Relaxed structures from a DFT study of these cases:
- (2,4-dimethylpentadienyl)(ethylcyclopentadienyl)ruthenium adsorbed on a full inhibitor layer of (dimethylamino)trimethylsilane (bound by SiMe3(NMe2) + H* → SiC3H9* + C2H7N; 2.8 per nm²) on amorphous SiO2 with 4.1 OH per nm²
- the reaction O-H* + Ru(EtCp)(dmpd) → O-Ru(EtCp)* + Hdmpd (Ru(EtCp)(dmpd) = (2,4-dimethylpentadienyl)(ethylcyclopentadienyl)ruthenium) at a full inhibitor layer of (dimethylamino)trimethylsilane (bound by SiMe3(NMe2) + H* → SiC3H9* + C2H7N; 2.8 per nm²) on amorphous SiO2 with 4.1 OH per nm²
- the reaction O-[C3H9Si]* + Ru(EtCp)(dmpd) → O-Ru(EtCp)* + [C3H9Si]dmpd (Ru(EtCp)(dmpd) = (2,4-dimethylpentadienyl)(ethylcyclopentadienyl)ruthenium) at a full inhibitor layer of (dimethylamino)trimethylsilane (bound by SiMe3(NMe2) + H* → SiC3H9* + C2H7N; 2.8 per nm²) on amorphous SiO2 with 4.1 OH per nm²
- (2,4-dimethylpentadienyl)(ethylcyclopentadienyl)ruthenium adsorbed on a full inhibitor layer of (dimethylamino)trimethylsilane (bound by SiMe3(NMe2) + H* → SiC3H9* + C2H7N; 2.8 per nm²), less one molecule per cell, on amorphous SiO2 with 4.1 OH per nm²
- the reaction O-H* + Ru(EtCp)(dmpd) → O-Ru(EtCp)* + Hdmpd (Ru(EtCp)(dmpd) = (2,4-dimethylpentadienyl)(ethylcyclopentadienyl)ruthenium) at a full inhibitor layer of (dimethylamino)trimethylsilane (bound by SiMe3(NMe2) + H* → SiC3H9* + C2H7N; 2.8 per nm²), less one molecule per cell, on amorphous SiO2 with 4.1 OH per nm²
- the reaction O-[C3H9Si]* + Ru(EtCp)(dmpd) → O-Ru(EtCp)* + [C3H9Si]dmpd (Ru(EtCp)(dmpd) = (2,4-dimethylpentadienyl)(ethylcyclopentadienyl)ruthenium) at a full inhibitor layer of (dimethylamino)trimethylsilane (bound by SiMe3(NMe2) + H* → SiC3H9* + C2H7N; 2.8 per nm²), less one molecule per cell, on amorphous SiO2 with 4.1 OH per nm²

They can include metastable forms and reference structures, such as a clean host or a free molecule. Learned potentials proposed many of the starting structures, and made any amorphous part.

A slab (C26H64O60RuSi33), relaxed in r2SCAN+rVV10 with the first 34 atoms held:
184
Lattice="12.0481 0 0 -0.1842 12.0409 0 0 0 32.5" pbc="T T F"
H 6.495 8.504 6
H 1.397 2.37 6.221
H 5.891 4.253 6.189
H 11.44 11.547 6.236
O 0.269 11.591 6.618
O 0.771 2.226 6.933
O 8.161 3.645 7.092
H 10.633 4.226 7.212
Si 6.606 3.958 7.436
Si 6.571 8.685 7.449
Si 0.771 0.764 7.654
O 7.192 10.182 7.744
H 2.94 4.14 7.884
Si 9.444 3.98 8.027
O 5.941 2.668 8.148
O 7.549 7.546 8.092
O 5.076 8.57 8.086
O 2.237 0.405 8.21
O 6.488 5.182 8.481
O 9.145 0.083 8.704
O 11.695 0.874 8.784
O 9.067 5.368 8.81
O 3.884 10.753 8.875
O 9.703 2.679 8.951
Si 7.654 6.183 8.968
Si 7.948 10.878 9.001
Si 3.326 0.06 9.347
Si 10.2 1.178 9.301
Si 4.285 9.267 9.312
O 8.806 9.659 9.647
O 2.968 8.441 9.835
O 6.863 11.426 10.101
O 5.329 9.28 10.562
O 2.308 11.819 10.685
Si 3.009 4.299 9.327
O 3.03 5.896 9.452
O 4.472 1.161 9.661
Si 5.357 2.516 9.658
O 4.371 3.739 9.99
O 1.791 3.608 10.146
O 7.294 6.457 10.512
Si 2.856 7.018 10.569
O 6.54 2.639 10.766
O 10.332 1.098 10.909
Si 9.204 9.492 11.218
O 1.411 6.766 11.265
O 10.672 10.05 11.527
O 11.744 3.253 11.575
O 4.141 7.031 11.577
Si 1.312 3.314 11.669
O 9.019 7.97 11.7
Si 7.102 11.482 11.719
O 9.042 3.182 11.758
Si 10.448 2.362 11.934
Si 7.688 7.077 11.937
Si 4.983 8.393 11.914
Si 7.598 2.465 11.977
Si 1.993 0.291 12.126
O 7.895 0.881 12.081
O 8.181 10.366 12.099
O 1.991 1.925 12.201
O 0.298 11.862 12.375
O 6.422 7.954 12.524
O 1.731 4.569 12.639
Si 1.183 6.108 12.739
Si 11.379 10.665 12.846
O 5.888 11.237 12.766
O 4.016 9.24 12.886
O 8.02 5.947 13.026
O 2.73 11.589 13.233
O 11.729 6.082 13.349
O 10.673 1.867 13.446
O 0.211 9.419 13.395
O 7.064 2.88 13.452
O 1.935 7.206 13.686
Si 3.353 10.271 13.944
O 10.333 11.331 13.914
Si 1.134 8.481 14.346
Si 5.899 11.342 14.41
Si 10.193 0.782 14.545
Si 8.35 6.146 14.612
H 1.463 1.362 14.663
H 4.172 3.364 14.72
O 9.726 7.004 14.747
H 6.667 7.599 14.749
O 6.062 0.863 14.803
Si 7.237 1.963 14.795
H 5.038 4.906 14.755
O 8.64 1.155 14.861
Si 11.256 6.515 14.865
O 2.296 9.466 14.873
O 4.493 10.766 14.954
O 7.081 10.526 15.119
O 7.113 6.943 15.296
C 4.503 4.178 15.37
O 8.663 4.784 15.382
O 0.11 7.788 15.387
C 1.68 1.45 15.729
H 7.977 4.177 15.716
H 3.607 4.671 15.761
O 10.962 0.939 15.942
H 2.67 1.024 15.9
H 1.727 2.521 15.944
O 11.481 5.308 15.892
H -0.045 10.293 16.012
O 6.975 2.909 16.085
H 9.311 8.771 16.245
H 9.803 10.443 16.503
Si 0.345 0.619 16.728
Si 5.567 3.558 16.764
Si 7.392 10.255 16.752
C 9.132 9.658 16.852
C 0.359 10.822 16.873
H 5.148 9.296 16.983
H 1.405 10.543 16.993
H 4.492 1.355 17.158
H 6.363 8.031 17.164
H 10.323 2.916 17.336
H 8.168 0.557 17.403
H 6.753 5.652 17.354
C 6.126 9.064 17.412
Si 11.365 5.172 17.544
H 6.442 0.252 17.635
H 1.539 4.057 17.645
C 7.251 11.849 17.711
C 4.686 2.249 17.753
H 3.224 8.319 17.82
H 11.87 10.456 17.752
H 9.176 4.147 17.855
C 6.138 4.923 17.884
H 1.672 5.796 17.883
H 9.644 6.897 17.946
H 9.401 9.43 17.887
C 10.2 3.79 17.977
H 11.252 7.632 17.965
H 3.722 2.638 18.093
C 1.073 4.916 18.133
H 5.279 5.463 18.291
C 10.681 6.751 18.263
C 0.283 1.275 18.468
H 6.029 9.141 18.498
H 5.261 1.962 18.635
H 0.383 2.354 18.551
C 2.793 8.889 18.629
H 3.982 10.777 18.592
H 6.711 4.528 18.727
H 7.427 11.626 18.768
H 1.104 0.81 19.023
H 11.398 0.981 18.955
H 10.326 3.474 19.015
C 3.182 10.198 19.029
H 1.135 4.76 19.214
H 10.681 6.698 19.356
H 1.192 7.539 19.436
C 1.722 8.478 19.488
H 10.775 9.379 19.955
C 2.356 10.598 20.119
H 3.924 6.028 20.175
C 1.446 9.534 20.416
H 11.177 11.045 20.373
H 2.413 11.541 20.645
Ru 3.511 8.782 20.698
C 4.369 6.802 20.797
H 5.45 6.807 20.759
C 11.066 10.037 20.776
H 5.963 10.225 20.876
H 6.236 8.443 21.049
C 5.562 9.272 21.214
C 0.328 9.559 21.407
H 2.001 5.792 21.525
H 10.256 10.048 21.507
H 0.19 8.555 21.819
C 3.651 7.076 22.001
H 0.598 10.209 22.245
C 2.485 6.215 22.407
C 4.735 9.349 22.375
H 4.766 11.491 22.471
C 3.91 8.251 22.77
H 2.832 5.377 23.019
H 1.742 6.769 22.981
C 4.595 10.642 23.133
H 3.241 8.431 23.608
H 3.608 10.747 23.586
H 5.344 10.695 23.93

A slab (C26H64O60RuSi33), relaxed in r2SCAN+rVV10 with the first 34 atoms held:
184
Lattice="12.0481 0 0 -0.1842 12.0409 0 0 0 32.5" pbc="T T F"
H 6.495 8.504 6
H 1.397 2.37 6.221
H 5.891 4.253 6.189
H 11.44 11.547 6.236
O 0.269 11.591 6.618
O 0.771 2.226 6.933
O 8.161 3.645 7.092
H 10.633 4.226 7.212
Si 6.606 3.958 7.436
Si 6.571 8.685 7.449
Si 0.771 0.764 7.654
O 7.192 10.182 7.744
H 2.94 4.14 7.884
Si 9.444 3.98 8.027
O 5.941 2.668 8.148
O 7.549 7.546 8.092
O 5.076 8.57 8.086
O 2.237 0.405 8.21
O 6.488 5.182 8.481
O 9.145 0.083 8.704
O 11.695 0.874 8.784
O 9.067 5.368 8.81
O 3.884 10.753 8.875
O 9.703 2.679 8.951
Si 7.654 6.183 8.968
Si 7.948 10.878 9.001
Si 3.326 0.06 9.347
Si 10.2 1.178 9.301
Si 4.285 9.267 9.312
O 8.806 9.659 9.647
O 2.968 8.441 9.835
O 6.863 11.426 10.101
O 5.329 9.28 10.562
O 2.308 11.819 10.685
Si 3.006 4.296 9.329
O 3.015 5.892 9.464
O 4.469 1.163 9.66
Si 5.356 2.516 9.659
O 4.371 3.742 9.989
O 1.792 3.598 10.149
O 7.294 6.476 10.506
Si 2.854 7.022 10.574
O 6.534 2.635 10.77
O 10.339 1.1 10.907
Si 9.185 9.489 11.225
O 1.408 6.781 11.278
O 10.657 10.039 11.53
O 11.735 3.27 11.573
O 4.132 7.035 11.586
O 9.035 3.178 11.748
Si 1.303 3.31 11.669
O 9.014 7.97 11.732
Si 7.095 11.498 11.715
Si 10.443 2.367 11.928
Si 7.683 7.07 11.946
Si 4.99 8.392 11.919
Si 7.591 2.466 11.984
Si 1.988 0.289 12.125
O 7.912 0.886 12.076
O 8.156 10.364 12.099
O 1.974 1.923 12.214
O 0.295 11.848 12.358
O 6.417 7.927 12.529
O 1.726 4.568 12.64
Si 1.186 6.107 12.741
O 5.851 11.303 12.735
Si 11.38 10.656 12.835
O 4.025 9.25 12.886
O 8.029 5.874 12.957
O 2.715 11.59 13.245
O 10.704 1.847 13.426
O 11.728 6.08 13.357
O 0.221 9.411 13.385
O 7.038 2.885 13.452
O 1.927 7.19 13.714
Si 3.367 10.277 13.948
O 10.345 11.314 13.916
Si 1.137 8.485 14.348
Si 5.904 11.391 14.381
Si 10.198 0.772 14.522
O 9.258 4.182 14.545
Si 8.574 5.654 14.461
O 6.093 0.895 14.828
O 8.654 1.142 14.832
Si 7.278 2.004 14.821
H 4.795 4.219 14.88
Si 11.293 6.487 14.886
O 9.701 6.766 14.866
O 2.309 9.46 14.873
O 4.508 10.796 14.948
H 1.966 1.136 15.008
O 7.117 10.545 14.992
H 10.031 4.085 15.113
H 6.472 5.645 15.184
O 0.078 7.805 15.382
O 7.351 5.876 15.498
H 1.326 2.628 15.693
O 10.965 0.962 15.919
C 1.66 1.615 15.94
C 4.612 4.409 15.943
O 11.61 5.272 15.905
H 0.02 10.407 15.927
H 9.542 8.908 15.963
O 7.072 2.903 16.134
H 3.581 4.1 16.131
H 4.649 5.49 16.116
H 5.367 8.744 16.489
H 9.82 10.572 16.482
H 2.549 1.69 16.568
H 6.782 7.699 16.632
Si 7.435 10.075 16.563
C 9.234 9.675 16.674
Si 0.3 0.668 16.785
C 0.401 10.878 16.832
H 1.456 10.632 16.935
C 6.339 8.633 16.977
Si 5.806 3.464 17.05
H 4.601 1.28 17.161
H 10.303 2.944 17.318
H 7.931 0.318 17.482
H 9.17 4.277 17.498
Si 11.443 5.16 17.568
H 6.065 11.852 17.641
H 3.37 8.019 17.743
H 9.484 9.33 17.68
H -0.13 10.425 17.671
H 4.302 10.536 17.732
C 7.097 11.508 17.705
H 1.521 3.877 17.79
C 10.126 3.88 17.85
C 4.892 2.057 17.87
H 9.841 7.01 17.877
H 6.934 5.455 18.04
H 1.758 5.609 18.03
H 11.495 7.618 18.014
H 6.16 8.57 18.053
C 1.088 4.77 18.243
H 3.985 2.452 18.339
C 10.839 6.779 18.26
C 6.488 4.53 18.41
C 3.016 8.824 18.371
C 3.537 10.149 18.385
C 0.055 1.226 18.546
H 5.498 1.597 18.653
H 0.062 2.303 18.693
H 7.271 11.203 18.741
H 11.16 0.836 18.938
H 10.009 3.643 18.911
H 7.242 3.984 18.982
H 0.862 0.798 19.147
H 5.683 4.79 19.102
H 1.067 4.626 19.326
H 10.762 6.711 19.349
C 1.974 8.736 19.335
C 2.807 10.879 19.383
H 1.399 7.849 19.558
H 2.955 11.92 19.634
H 5.288 6.875 19.704
C 1.833 10.009 19.97
Ru 3.912 9.267 20.348
C 5.373 7.678 20.431
H -0.08 10.787 20.435
H 6.388 8.038 20.542
H 3.428 5.883 20.776
H 5.688 11.398 20.896
H 6.545 9.807 21.003
C 0.795 10.4 20.974
C 5.61 10.338 21.129
H -0.089 8.448 21.318
C 4.491 7.574 21.549
H 1.175 11.238 21.566
C 3.646 6.344 21.742
C 0.354 9.266 21.889
H 2.7 6.567 22.239
C 4.713 10.023 22.198
H 4.181 5.602 22.342
C 4.276 8.683 22.422
H 1.208 8.865 22.439
H 3.978 12.024 22.417
H 11.655 9.609 22.606
C 4.078 11.116 23.014
H 3.521 8.549 23.193
H 3.092 10.832 23.385
H 4.707 11.362 23.875

A slab (C26H64O60RuSi33), relaxed in r2SCAN+rVV10 with the first 34 atoms held:
184
Lattice="12.0481 0 0 -0.1842 12.0409 0 0 0 32.5" pbc="T T F"
H 6.495 8.504 6
H 1.397 2.37 6.221
H 5.891 4.253 6.189
H 11.44 11.547 6.236
O 0.269 11.591 6.618
O 0.771 2.226 6.933
O 8.161 3.645 7.092
H 10.633 4.226 7.212
Si 6.606 3.958 7.436
Si 6.571 8.685 7.449
Si 0.771 0.764 7.654
O 7.192 10.182 7.744
H 2.94 4.14 7.884
Si 9.444 3.98 8.027
O 5.941 2.668 8.148
O 7.549 7.546 8.092
O 5.076 8.57 8.086
O 2.237 0.405 8.21
O 6.488 5.182 8.481
O 9.145 0.083 8.704
O 11.695 0.874 8.784
O 9.067 5.368 8.81
O 3.884 10.753 8.875
O 9.703 2.679 8.951
Si 7.654 6.183 8.968
Si 7.948 10.878 9.001
Si 3.326 0.06 9.347
Si 10.2 1.178 9.301
Si 4.285 9.267 9.312
O 8.806 9.659 9.647
O 2.968 8.441 9.835
O 6.863 11.426 10.101
O 5.329 9.28 10.562
O 2.308 11.819 10.685
Si 3.015 4.294 9.328
O 3.041 5.891 9.457
O 4.472 1.159 9.66
Si 5.362 2.511 9.661
O 4.376 3.736 9.994
O 1.795 3.603 10.144
O 7.29 6.471 10.507
Si 2.864 7.019 10.565
O 6.539 2.624 10.776
O 10.347 1.104 10.905
Si 9.18 9.479 11.223
O 1.415 6.771 11.257
O 10.652 10.03 11.523
O 11.738 3.28 11.575
O 4.132 7.042 11.59
Si 1.307 3.315 11.665
O 9.011 7.959 11.728
Si 7.098 11.493 11.719
O 9.041 3.176 11.752
Si 10.451 2.368 11.93
Si 7.679 7.062 11.948
Si 4.99 8.397 11.925
Si 7.602 2.453 11.988
Si 1.97 0.291 12.115
O 7.933 0.875 12.07
O 8.148 10.348 12.101
O 1.966 1.923 12.21
O 0.279 11.847 12.34
O 6.415 7.925 12.531
O 1.752 4.569 12.632
Si 1.207 6.106 12.724
Si 11.377 10.647 12.825
O 5.868 11.312 12.759
O 4.036 9.252 12.911
O 8.02 5.87 12.966
O 2.692 11.58 13.223
O 11.749 6.073 13.33
O 10.716 1.84 13.423
O 0.221 9.403 13.37
O 7.056 2.855 13.46
O 1.945 7.204 13.687
Si 3.347 10.288 13.948
O 10.346 11.296 13.913
Si 1.138 8.482 14.333
Si 5.891 11.386 14.408
Si 10.237 0.759 14.526
Si 8.578 5.674 14.471
O 9.235 4.191 14.571
H 5.074 4.381 14.727
Si 7.325 1.996 14.84
O 9.739 6.76 14.841
O 6.151 0.878 14.875
O 8.697 1.128 14.858
Si 11.323 6.46 14.865
O 2.282 9.48 14.885
O 4.455 10.863 14.945
O 7.001 10.434 15.075
H 9.985 4.086 15.168
H 6.487 5.805 15.247
H 1.992 0.259 15.329
H 5.488 7.926 15.325
O 0.102 7.777 15.367
O 7.39 5.984 15.523
H 3.722 3.865 15.702
C 4.679 4.392 15.749
O 11.061 0.946 15.888
O 11.652 5.237 15.864
H 4.455 5.428 16.021
O 7.131 2.921 16.137
H 11.224 10.104 16.109
H 1.939 1.806 16.152
H 8.912 8.352 16.239
C 1.811 0.732 16.295
C 5.497 8.312 16.348
Si 6.81 9.634 16.537
H 4.504 8.71 16.564
Si 0.123 0.286 16.929
H 2.584 0.382 16.983
Si 5.837 3.545 16.971
H 5.694 7.473 17.02
C 8.449 8.936 17.032
H 0.693 9.979 17.001
C 11.771 10.477 16.975
H 4.599 1.412 17.087
H 9.128 9.744 17.309
H 10.241 3.068 17.438
H 1.445 3.353 17.478
Si 11.705 5.078 17.529
H 5.318 11.341 17.503
H 2.108 4.983 17.605
H 9.314 4.545 17.707
C 4.921 2.163 17.811
C 6.268 10.892 17.798
C 1.304 4.326 17.948
H 7.041 5.53 17.873
H 8.32 8.288 17.905
H 11.227 10.161 17.867
H 7.005 11.696 17.889
C 10.239 4.024 17.969
H 10.675 7.296 18.004
H 0.386 7.379 18.079
H 2.766 9.748 18.193
H 4.029 2.55 18.313
C 6.467 4.702 18.286
C 11.57 6.757 18.325
C 11.869 0.96 18.637
H 5.547 1.672 18.56
H 0.028 2.025 18.735
H 5.623 5.118 18.846
H 6.126 10.441 18.784
H 10.835 0.784 18.944
H 10.2 3.805 19.04
H 1.42 4.197 19.028
H 7.097 4.162 18.997
H 3.158 6.726 19.135
C 2.517 10.222 19.132
H 5.025 8.153 19.206
H 0.472 0.425 19.335
H 4.04 11.871 19.289
H 11.524 6.65 19.413
C 3.21 11.332 19.718
H 0.73 9.07 19.829
C 1.44 9.866 19.995
C 3.192 6.483 20.199
H 3.674 5.504 20.294
C 4.968 8.31 20.28
H 2.644 2.288 20.354
H 2.167 6.392 20.565
H 5.932 8.498 20.734
C 3.971 7.532 20.946
Ru 3.409 9.607 21.028
C 2.558 11.65 20.955
C 1.468 10.745 21.115
H 1.288 1.926 21.419
C 2.373 2.046 21.384
C 3.081 0.766 21.838
H 4.164 0.921 21.825
H 2.646 2.892 22.018
H 0.787 10.728 21.953
H 5.904 9.579 22.22
C 3.58 7.83 22.286
C 4.926 9.912 22.537
H 2.746 7.255 22.681
H 2.806 0.536 22.871
C 3.944 8.995 23.027
H 4.949 10.869 23.054
H 2.146 8.884 24.232
C 3.147 9.319 24.262
H 3.054 10.399 24.382
H 3.658 8.937 25.151

A slab (C12H44O60Si33), relaxed in r2SCAN+rVV10 with the first 34 atoms held:
149
Lattice="12.0481 0 0 -0.1842 12.0409 0 0 0 27.5" pbc="T T F"
H 6.495 8.504 6
H 1.397 2.37 6.221
H 5.891 4.253 6.189
H 11.44 11.547 6.235
O 0.269 11.591 6.618
O 0.771 2.226 6.933
O 8.161 3.645 7.092
H 10.633 4.226 7.212
Si 6.606 3.958 7.436
Si 6.571 8.685 7.449
Si 0.771 0.764 7.654
O 7.192 10.182 7.743
H 2.94 4.14 7.884
Si 9.444 3.98 8.027
O 5.941 2.668 8.148
O 7.549 7.546 8.092
O 5.076 8.57 8.086
O 2.237 0.405 8.21
O 6.488 5.182 8.481
O 9.145 0.083 8.704
O 11.695 0.874 8.784
O 9.067 5.368 8.81
O 3.884 10.753 8.875
O 9.703 2.679 8.951
Si 7.654 6.183 8.968
Si 7.948 10.878 9
Si 3.326 0.06 9.347
Si 10.2 1.178 9.301
Si 4.285 9.267 9.312
O 8.806 9.659 9.647
O 2.968 8.441 9.835
O 6.863 11.426 10.101
O 5.329 9.28 10.562
O 2.308 11.819 10.685
Si 3.011 4.296 9.329
O 3.028 5.892 9.459
O 4.47 1.161 9.661
Si 5.359 2.514 9.659
O 4.373 3.739 9.992
O 1.793 3.603 10.15
O 7.288 6.48 10.502
Si 2.859 7.02 10.57
O 6.54 2.632 10.768
O 10.342 1.1 10.908
Si 9.185 9.487 11.223
O 1.412 6.773 11.269
O 10.659 10.037 11.523
O 11.738 3.268 11.579
O 4.134 7.036 11.587
Si 1.306 3.31 11.67
O 9.014 7.968 11.728
Si 7.096 11.495 11.718
O 9.041 3.174 11.756
Si 10.448 2.362 11.935
Si 7.681 7.071 11.941
Si 4.991 8.393 11.92
Si 7.595 2.463 11.984
Si 1.986 0.288 12.124
O 7.916 0.882 12.076
O 8.157 10.36 12.099
O 1.976 1.922 12.212
O 0.294 11.848 12.359
O 6.418 7.929 12.529
O 1.733 4.566 12.642
Si 1.191 6.104 12.734
Si 11.379 10.652 12.83
O 5.862 11.301 12.751
O 8.027 5.87 12.944
O 4.027 9.251 12.889
O 2.714 11.59 13.242
O 11.732 6.079 13.345
O 10.711 1.843 13.435
O 7.037 2.881 13.448
O 0.217 9.408 13.38
O 1.932 7.192 13.703
Si 3.366 10.279 13.948
O 10.337 11.307 13.907
Si 1.138 8.482 14.338
Si 5.901 11.396 14.398
Si 10.202 0.762 14.525
Si 8.56 5.681 14.457
O 9.218 4.2 14.573
O 6.101 0.901 14.84
O 8.662 1.149 14.841
Si 7.284 2.012 14.824
H 4.934 4.288 14.757
O 9.705 6.78 14.842
Si 11.293 6.484 14.872
O 2.301 9.464 14.869
H 1.973 1.069 15.02
O 7.098 10.547 15.036
O 4.498 10.806 14.951
H 9.997 4.11 15.134
H 6.46 5.701 15.188
O 0.085 7.796 15.375
O 7.336 5.971 15.478
H 1.323 2.58 15.653
C 4.627 4.406 15.802
O 10.973 0.91 15.925
C 1.661 1.578 15.935
H 3.62 3.984 15.866
O 11.594 5.26 15.884
H 4.53 5.475 16.018
H 9.402 8.744 16.038
H 0.1 10.339 16.035
O 7.08 2.925 16.128
H 9.836 10.422 16.357
H 6.393 7.878 16.478
H 2.547 1.678 16.562
Si 7.426 10.113 16.615
C 9.198 9.6 16.681
Si 0.305 0.65 16.805
C 0.437 10.862 16.928
Si 5.796 3.532 16.993
H 5.221 9.087 17.037
C 6.259 8.754 17.113
H 1.497 10.645 17.069
H 4.618 1.35 17.169
H 10.285 2.923 17.312
H 7.988 0.389 17.447
H 9.165 4.268 17.484
Si 11.454 5.128 17.55
H 1.516 3.814 17.699
H 9.486 9.34 17.702
C 7.171 11.585 17.729
H 6.133 11.918 17.714
C 10.119 3.866 17.837
H -0.115 10.439 17.769
C 4.888 2.153 17.857
H 6.988 5.526 17.877
H 9.9 7.013 17.908
H 1.777 5.536 17.983
H 11.572 7.571 18.031
H 6.441 8.447 18.147
C 1.102 4.699 18.183
H 3.97 2.546 18.305
C 6.445 4.682 18.301
C 10.896 6.748 18.273
C 0.056 1.23 18.558
H 5.493 1.728 18.66
H 0.045 2.307 18.695
H 7.414 11.312 18.76
H 10.001 3.638 18.899
H 5.608 5.076 18.885
H 11.169 0.826 18.956
H 7.105 4.149 18.99
H 0.871 0.823 19.164
H 1.099 4.525 19.262
H 10.835 6.666 19.362

A slab (C12H44O60Si33), relaxed in r2SCAN+rVV10 with the first 34 atoms held:
149
Lattice="12.0481 0 0 -0.1842 12.0409 0 0 0 27.5" pbc="T T F"
H 6.495 8.504 6
H 1.397 2.37 6.221
H 5.891 4.253 6.189
H 11.44 11.547 6.235
O 0.269 11.591 6.618
O 0.771 2.226 6.933
O 8.161 3.645 7.092
H 10.633 4.226 7.212
Si 6.606 3.958 7.436
Si 6.571 8.685 7.449
Si 0.771 0.764 7.654
O 7.192 10.182 7.743
H 2.94 4.14 7.884
Si 9.444 3.98 8.027
O 5.941 2.668 8.148
O 7.549 7.546 8.092
O 5.076 8.57 8.086
O 2.237 0.405 8.21
O 6.488 5.182 8.481
O 9.145 0.083 8.704
O 11.695 0.874 8.784
O 9.067 5.368 8.81
O 3.884 10.753 8.875
O 9.703 2.679 8.951
Si 7.654 6.183 8.968
Si 7.948 10.878 9
Si 3.326 0.06 9.347
Si 10.2 1.178 9.301
Si 4.285 9.267 9.312
O 8.806 9.659 9.647
O 2.968 8.441 9.835
O 6.863 11.426 10.101
O 5.329 9.28 10.562
O 2.308 11.819 10.685
Si 3.01 4.311 9.332
O 3.001 5.904 9.492
O 4.466 1.167 9.662
Si 5.357 2.519 9.658
O 4.376 3.749 9.987
O 1.795 3.619 10.155
O 7.341 6.458 10.527
Si 2.84 7.035 10.605
O 6.547 2.633 10.762
O 10.352 1.091 10.905
Si 9.207 9.494 11.211
O 1.404 6.791 11.338
O 10.686 10.069 11.435
O 11.76 3.275 11.591
O 4.125 7.052 11.609
O 9.063 3.188 11.728
Si 1.333 3.341 11.683
O 9.046 7.982 11.734
Si 7.116 11.495 11.71
Si 10.466 2.362 11.902
Si 4.998 8.403 11.929
Si 7.615 2.467 11.965
Si 7.716 7.077 11.97
Si 2.009 0.328 12.121
O 7.936 0.887 12.069
O 8.182 10.367 12.089
O 2.025 1.96 12.213
O 0.295 11.94 12.334
O 6.434 7.938 12.517
O 1.751 4.589 12.664
Si 11.392 10.707 12.739
O 5.875 11.291 12.728
Si 1.204 6.126 12.819
O 4.027 9.275 12.889
O 8.089 5.938 13.037
O 0.295 9.493 13.243
O 2.742 11.646 13.243
O 10.67 1.899 13.433
O 7.097 2.897 13.436
O 11.791 6.021 13.539
O 1.925 7.263 13.751
O 10.276 11.325 13.757
Si 3.384 10.325 13.941
H 10.043 3.845 14.083
Si 1.132 8.598 14.295
Si 5.936 11.382 14.373
Si 10.197 0.739 14.476
H 4.263 3.019 14.453
Si 8.66 5.632 14.524
O 9.365 4.175 14.677
H 4.872 4.668 14.666
O 6.133 0.893 14.785
Si 7.295 2.017 14.808
O 8.686 1.178 14.889
O 9.746 6.785 14.92
O 2.283 9.568 14.869
O 4.534 10.811 14.944
Si 11.341 6.595 15.028
O 7.15 10.547 14.987
C 4.379 3.834 15.173
H 1.607 2.1 15.253
O 0.011 8.04 15.315
H 3.375 4.155 15.457
O 7.471 5.639 15.608
O 11.079 0.717 15.792
H 0.545 3.352 15.919
H 9.597 8.98 15.884
H 7.342 4.749 15.974
O 6.937 2.944 16.091
C 1.154 2.482 16.175
H 6.58 7.742 16.181
O 11.818 5.66 16.252
Si 7.466 10.033 16.547
H 1.59 11.373 16.475
H 9.872 10.583 16.575
Si 5.373 3.297 16.654
H 2.809 5.906 16.679
C 9.275 9.673 16.66
H 1.971 2.818 16.813
H 2.36 7.604 16.832
H 5.343 8.826 16.839
H 4.408 1.002 16.856
Si 0.13 1.133 16.942
C 6.4 8.551 16.89
C 2.293 6.628 17.316
C 0.992 11.689 17.332
H 7.722 0.291 17.507
C 4.629 1.833 17.526
H 5.783 5.631 17.453
H 9.495 9.22 17.63
H 0.371 10.841 17.635
Si 0.535 6.124 17.675
C 7.023 11.395 17.737
H 5.949 11.584 17.733
C 5.571 4.662 17.904
H 6.596 8.156 17.891
H 11.676 8.429 17.868
H 3.696 2.143 18.005
H 10.5 2.436 18.208
H 1.683 11.905 18.152
H 5.294 1.479 18.317
H 2.855 6.697 18.252
C 11.167 1.6 18.431
H 1.06 3.828 18.515
H 4.645 4.754 18.479
C 11.646 7.521 18.469
H 6.373 4.429 18.61
H 10.598 7.249 18.623
H 10.544 0.743 18.703
H 7.301 11.103 18.754
C 0.511 4.7 18.865
H 11.538 4.388 19.088
H 11.77 1.864 19.301
H 0.029 7.744 19.448
H 0.966 5.029 19.804
